Relaxed surfaces of MnHf3Se7 (C2/m)

Miller indices refer to the conventional cell with roughly a = 45.6 Å, b = 3.8 Å, c = 6.2 Å, beta = 90.1°. A slab's termination, or an adsorbate's site, needn't be the most stable one. Unless it was free, the lattice is the bulk crystal's, which may come from another functional.

A (512) slab (30 Hf, 10 Mn and 70 Se atoms, net moment 2 μB), relaxed in r2SCAN+rVV10 with the first 58 atoms held:
110
Lattice="9.7577 0 0 -2.6162 23.5711 0 0 0 29.6539" pbc="T T F"
Se 3.078 10.642 11.921
Hf 2.058 15.138 11.851
Se -0.378 16.159 12.129
Se 1.637 7.189 12.244
Hf 0.632 11.679 12.191
Hf -0.806 8.23 12.519
Se 7.946 12.713 12.463
Se 0.196 3.744 12.568
Hf 7.509 4.782 12.84
Se 6.508 9.269 12.791
Se 8.515 0.3 12.896
Se 5.066 5.824 13.115
Hf 6.071 1.333 13.168
Se 4.466 20.425 13.23
Se 3.625 2.371 13.438
Hf 2.029 21.446 13.508
Se 3.066 16.92 13.591
Mn 0.596 17.981 13.837
Mn 5.475 17.981 13.837
Se -0.413 22.473 13.78
Se 1.605 13.49 13.894
Se -1.874 19.043 14.083
Se 0.183 10.021 14.235
Hf -0.837 14.517 14.166
Se 6.484 15.538 14.444
Hf 7.494 11.058 14.506
Se 8.5 6.568 14.558
Hf 6.057 7.609 14.833
Se 5.051 12.092 14.778
Se 7.058 3.123 14.882
Se 3.612 8.648 15.105
Hf 4.614 4.161 15.155
Se 3.003 23.25 15.21
Se 2.171 5.202 15.43
Hf 3.176 0.712 15.482
Se 1.57 19.804 15.544
Se 0.73 1.75 15.752
Hf -0.866 20.825 15.822
Se 0.171 16.299 15.905
Se 6.449 21.852 16.094
Se -1.291 12.869 16.208
Mn 2.579 17.36 16.151
Mn 7.458 17.36 16.151
Se 4.988 18.422 16.397
Se 7.045 9.4 16.55
Hf 6.025 13.896 16.48
Hf 4.599 10.437 16.82
Se 3.588 14.917 16.758
Se 5.604 5.947 16.873
Hf 3.161 6.988 17.148
Se 2.155 11.471 17.092
Se 4.162 2.502 17.197
Se 0.716 8.026 17.42
Hf 1.718 3.54 17.469
Se 0.108 22.629 17.525
Se 9.033 4.581 17.744
Hf 0.28 0.091 17.797
Se -1.326 19.183 17.859
Se 5.632 17.469 7.822
Se 4.552 13.756 8.04
Se 3.135 10.274 8.364
Se 1.667 6.84 8.681
Se 0.278 3.373 9.031
Se 8.207 0.159 9.194
Se 3.854 20.304 9.449
Hf 4.733 15.82 9.513
Mn 5.918 19.062 9.562
Hf 3.376 12.356 9.818
Se 2.408 16.792 9.844
Hf 1.95 8.898 10.148
Se 1.014 13.327 10.107
Se -0.406 9.899 10.436
Hf 0.507 5.446 10.476
Se 7.324 20.767 10.547
Hf 8.782 2.008 10.8
Se 7.914 6.464 10.759
Hf 5.042 22.048 11.031
Se 6.446 3.045 11.101
Se 6.08 17.321 11.343
Mn 3.296 18.744 11.459
Se 2.522 23.083 11.482
Se 4.448 14.069 11.615
Mn -1.443 18.728 11.608
Se 0.94 19.684 11.815
Se 7.614 1.166 18.047
Hf 5.978 20.201 18.087
Se 3.597 21.454 18.116
Mn -0.336 16.919 18.264
Se 7.32 15.503 18.353
Se 5.625 12.202 18.586
Mn 4.116 16.737 18.553
Hf 3.285 13.152 18.844
Se 4.177 8.773 18.926
Se 1.869 17.882 18.925
Se 2.746 5.32 19.246
Hf 1.816 9.741 19.18
Hf 0.399 6.312 19.514
Se 1.305 1.875 19.576
Hf 8.727 2.889 19.84
Se 6.96 22.001 19.897
Hf 3.314 19.786 19.955
Hf 4.643 23.067 20.093
Se 5.537 18.494 20.18
Mn 6.031 16.02 20.368
Se 2.017 11.874 20.624
Se 3.817 15.077 20.554
Se 0.684 8.38 20.998
Se 8.999 4.936 21.325
Se 7.528 1.473 21.633
Se 3.314 21.51 21.747
